Relaxed structures: I-42d ZnCN2(110) on I-42d CuGaS2(101)

1 cell of ZnCN2(110) on 1 of CuGaS2(101), with [001] along [010]; the film is strained by −2.6% and −4.6% in the plane and +4.5% along its normal. The learned potential PET-MAD placed the film on the substrate, for up to three pairs of terminations. DFT then relaxed up to 6 Å on each side of the interface, with the rest of the substrate held and the rest of the film rigid, and the same atoms of each slab alone.

The interface (12 C, 10 Cu, 10 Ga, 24 N, 20 S and 12 Zn atoms), relaxed in r2SCAN+rVV10:
88
Lattice="5.3055 0 0 2.6528 5.8653 0 0 0 56" pbc="T T F"
S 3.659 1.563 7.192
Cu 5.232 0.267 7.746
Cu 5.001 2.854 8.399
S 4.074 4.95 8.698
Ga 2.738 0.956 9.149
S 1.361 2.685 9.855
Ga 2.645 4.486 10.444
S 3.971 0.38 11.029
Cu 5.306 2.138 11.606
S 3.982 3.899 12.205
Cu 5.306 5.665 12.797
S 1.326 1.565 13.386
Ga 2.653 3.332 13.98
S 6.629 5.098 14.571
Ga 5.306 0.999 15.163
S 3.979 2.767 15.757
Cu 5.306 4.532 16.346
S 1.329 0.433 16.937
Cu 2.653 2.199 17.529
S 6.632 3.964 18.118
Ga 2.653 5.732 18.712
S 3.977 1.633 19.303
Ga 5.306 3.399 19.895
S 3.979 5.166 20.488
Cu 2.653 1.066 21.078
S 1.329 2.832 21.669
Cu 2.653 4.599 22.261
S 3.979 0.499 22.85
Ga 5.306 2.266 23.444
S 3.977 4.032 24.035
Ga 5.304 5.8 24.614
S 1.337 1.704 25.216
Cu 2.674 3.462 25.832
S 6.627 5.23 26.378
Cu 5.343 1.095 26.982
S 4.033 2.874 27.591
Ga 5.259 4.734 28.144
S 1.273 0.565 28.821
Ga 2.601 2.312 29.261
S 6.844 4.28 29.729
N 3.243 1.807 31.072
C 4.383 1.93 31.525
Zn 6.018 4.072 31.826
N 5.471 2.121 32.015
N 4.413 5.089 32.235
Zn 1.846 1.205 32.369
C 3.333 4.694 32.636
N 2.236 4.353 33.061
N 2.075 1.4 34.365
C 3.178 1.089 34.8
Zn 7.256 4.632 35.003
N 4.26 0.722 35.215
N 5.641 3.642 35.395
Zn 5.893 1.674 35.636
C 4.567 4.046 35.79
N 3.475 4.404 36.213
N 0.778 1.529 37.634
C 1.878 1.863 38.058
Zn 3.247 4.201 38.178
N 2.965 2.25 38.44
N 6.947 5.184 38.59
Zn 4.574 1.27 38.855
C 5.86 4.796 38.974
N 4.758 4.462 39.397
N 4.768 1.441 40.845
C 0.564 1.102 41.262
Zn 4.583 4.63 41.391
N 1.65 0.717 41.651
N 2.975 3.65 41.806
Zn 3.257 1.698 42.066
C 1.889 4.036 42.191
N 6.094 4.372 42.613
N 3.478 1.481 44.023
C 4.563 1.829 44.459
Zn 5.887 4.186 44.604
N 5.636 2.222 44.866
N 4.233 5.112 45.004
Zn 1.94 1.183 45.17
C 3.142 4.788 45.433
N 7.342 4.532 45.885
N 2.202 1.508 47.11
C 3.264 1.209 47.625
Zn 7.331 4.733 47.942
N 4.324 0.852 48.096
Zn 5.913 1.88 48.099
N 5.891 3.68 48.666
C 4.759 4.206 48.743
N 3.701 4.741 48.837

The slab of I-42d CuGaS2(101) alone (10 Cu, 10 Ga and 20 S atoms), relaxed in r2SCAN+rVV10:
40
Lattice="5.3055 0 0 2.6528 5.8653 0 0 0 35.84" pbc="T T F"
S 3.659 1.563 6.554
Cu 5.232 0.267 7.109
Cu 5.001 2.854 7.761
S 4.074 4.95 8.061
Ga 2.738 0.956 8.512
S 1.361 2.685 9.217
Ga 2.645 4.486 9.806
S 3.971 0.38 10.391
Cu 5.306 2.138 10.968
S 3.982 3.899 11.568
Cu 5.306 5.665 12.159
S 1.326 1.565 12.749
Ga 2.653 3.332 13.342
S 6.629 5.098 13.934
Ga 5.306 0.999 14.525
S 3.979 2.767 15.119
Cu 5.306 4.532 15.708
S 1.329 0.433 16.3
Cu 2.653 2.199 16.891
S 6.632 3.964 17.48
Ga 2.653 5.732 18.074
S 3.977 1.633 18.666
Ga 5.306 3.399 19.257
S 3.979 5.166 19.851
Cu 2.653 1.066 20.44
S 1.329 2.832 21.031
Cu 2.653 4.599 21.623
S 3.979 0.499 22.212
Ga 5.306 2.266 22.806
S 3.977 4.032 23.397
Ga 5.318 5.791 23.992
S 1.335 1.69 24.579
Cu 2.655 3.466 25.193
S 6.631 5.237 25.772
Cu 5.389 1.075 26.407
S 4.07 2.889 26.884
Ga 5.323 4.731 27.608
Ga 2.297 2.488 28.169
S 1.283 0.524 28.271
S 6.646 4.09 29.291

The strained slab of I-42d ZnCN2(110) alone (12 C, 24 N and 12 Zn atoms), relaxed in r2SCAN+rVV10:
48
Lattice="5.3055 0 0 2.6528 5.8653 0 0 0 30.72" pbc="T T F"
N 3.726 1.137 6.624
C 4.787 1.672 6.717
N 5.92 2.203 6.776
Zn 5.95 4.009 7.329
N 4.357 5.029 7.376
Zn 2.053 1.158 7.522
C 3.296 4.67 7.846
N 2.223 4.375 8.35
N 2.035 1.333 9.585
C 3.137 1.075 10.051
Zn 7.256 4.679 10.289
N 4.225 0.75 10.493
N 5.642 3.644 10.595
Zn 5.885 1.673 10.863
C 4.572 4.045 11.012
N 3.489 4.4 11.454
N 0.793 1.511 12.865
C 1.894 1.846 13.289
Zn 3.263 4.183 13.408
N 2.981 2.233 13.671
N 6.962 5.167 13.821
Zn 4.589 1.252 14.086
C 5.876 4.779 14.205
N 4.774 4.444 14.628
N 4.784 1.423 16.076
C 0.58 1.084 16.493
Zn 4.599 4.612 16.622
N 1.666 0.699 16.881
N 2.991 3.633 17.037
Zn 3.273 1.68 17.297
C 1.905 4.018 17.422
N 6.11 4.354 17.844
N 3.494 1.464 19.254
C 4.579 1.811 19.69
Zn 5.903 4.168 19.835
N 5.652 2.204 20.096
N 4.249 5.094 20.235
Zn 1.956 1.165 20.401
C 3.158 4.77 20.664
N 2.053 4.515 21.116
N 2.218 1.49 22.341
C 3.28 1.191 22.856
Zn 7.347 4.716 23.173
N 4.34 0.834 23.327
Zn 5.929 1.863 23.331
N 5.906 3.663 23.898
C 4.775 4.189 23.974
N 3.717 4.723 24.068

The interface (12 C, 10 Cu, 10 Ga, 24 N, 20 S and 12 Zn atoms), relaxed in r2SCAN+rVV10:
88
Lattice="5.3055 0 0 2.6528 5.8653 0 0 0 56" pbc="T T F"
S 3.98 5.031 7.252
S 1.266 2.735 8.24
Ga 2.272 0.771 8.378
Ga 2.645 4.394 8.932
S 4.054 0.371 9.661
Cu 5.404 2.175 10.121
S 3.967 3.873 10.762
Cu 5.272 5.646 11.343
S 1.327 1.569 11.955
Ga 2.653 3.332 12.544
S 6.629 5.098 13.136
Ga 5.306 0.999 13.727
S 3.979 2.767 14.321
Cu 5.306 4.532 14.91
S 1.329 0.433 15.502
Cu 2.653 2.199 16.093
S 6.632 3.964 16.683
Ga 2.653 5.732 17.276
S 3.977 1.633 17.868
Ga 5.306 3.399 18.459
S 3.979 5.166 19.053
Cu 2.653 1.066 19.642
S 1.329 2.832 20.234
Cu 2.653 4.599 20.825
S 3.979 0.499 21.414
Ga 5.306 2.266 22.008
S 3.977 4.032 22.6
Ga 5.306 5.798 23.191
S 1.326 1.701 23.785
Cu 2.653 3.466 24.374
S 6.638 5.236 24.962
Cu 5.359 1.093 25.584
S 4.021 2.876 26.094
Ga 5.296 4.663 26.722
S 1.327 0.543 27.405
Ga 2.698 2.333 27.858
S 6.734 4.146 28.426
Cu 0.036 0.043 29.209
S 3.898 1.768 29.673
Cu 5.698 2.948 29.895
N 2.993 5.204 31.119
C 4.075 5.431 31.632
Zn 2.918 1.769 31.728
N 6.53 2.809 31.835
N 5.145 5.741 32.146
Zn 6.821 4.792 32.316
C 5.519 2.415 32.432
N 4.486 2.082 32.98
N 7.057 4.771 34.317
C 2.857 4.503 34.775
Zn 4.304 2.23 34.956
N 3.934 4.171 35.227
N 2.699 1.218 35.333
Zn 5.585 5.115 35.578
C 1.618 1.612 35.721
N 5.827 1.956 36.144
N 5.797 4.965 37.574
C 6.898 5.299 37.998
Zn 5.614 1.771 38.118
N 2.679 5.686 38.381
N 4.008 2.755 38.53
Zn 4.287 4.705 38.795
C 2.921 2.366 38.914
N 1.819 2.032 39.337
N 4.482 4.876 40.785
C 5.583 4.537 41.202
Zn 1.644 2.2 41.331
N 6.669 4.152 41.591
N 5.341 1.221 41.746
Zn 2.97 5.134 42.006
C 4.256 1.606 42.131
N 3.155 1.942 42.553
N 3.192 4.917 43.963
C 4.277 5.264 44.399
Zn 2.948 1.756 44.544
N 5.35 5.658 44.806
N 1.294 2.682 44.944
Zn 6.959 4.618 45.11
C 5.509 2.358 45.373
N 4.403 2.103 45.825
N 7.221 4.943 47.05
C 2.978 4.644 47.565
Zn 4.392 2.304 47.882
N 4.038 4.288 48.036
Zn 5.627 5.316 48.04
N 2.952 1.251 48.607
C 1.82 1.777 48.684
N 6.068 2.311 48.777

The slab of I-42d CuGaS2(101) alone (10 Cu, 10 Ga and 20 S atoms), relaxed in r2SCAN+rVV10:
40
Lattice="5.3055 0 0 2.6528 5.8653 0 0 0 35.84" pbc="T T F"
S 3.98 5.031 6.56
S 1.266 2.735 7.547
Ga 2.272 0.771 7.685
Ga 2.645 4.394 8.239
S 4.054 0.371 8.968
Cu 5.404 2.175 9.428
S 3.967 3.873 10.07
Cu 5.272 5.646 10.651
S 1.327 1.569 11.262
Ga 2.653 3.332 11.852
S 6.629 5.098 12.443
Ga 5.306 0.999 13.035
S 3.979 2.767 13.628
Cu 5.306 4.532 14.218
S 1.329 0.433 14.809
Cu 2.653 2.199 15.401
S 6.632 3.964 15.99
Ga 2.653 5.732 16.584
S 3.977 1.633 17.175
Ga 5.306 3.399 17.767
S 3.979 5.166 18.36
Cu 2.653 1.066 18.95
S 1.329 2.832 19.541
Cu 2.653 4.599 20.133
S 3.979 0.499 20.722
Ga 5.306 2.266 21.316
S 3.977 4.032 21.907
Ga 5.306 5.798 22.498
S 1.326 1.701 23.092
Cu 2.653 3.466 23.681
S 6.641 5.237 24.266
Cu 5.314 1.134 24.875
S 3.978 2.894 25.446
Ga 5.307 4.649 26.028
S 1.368 0.59 26.624
Ga 2.754 2.314 27.322
S 6.725 4.166 27.788
Cu 5.022 0.39 28.075
Cu 5.246 2.989 28.773
S 3.668 1.679 29.277
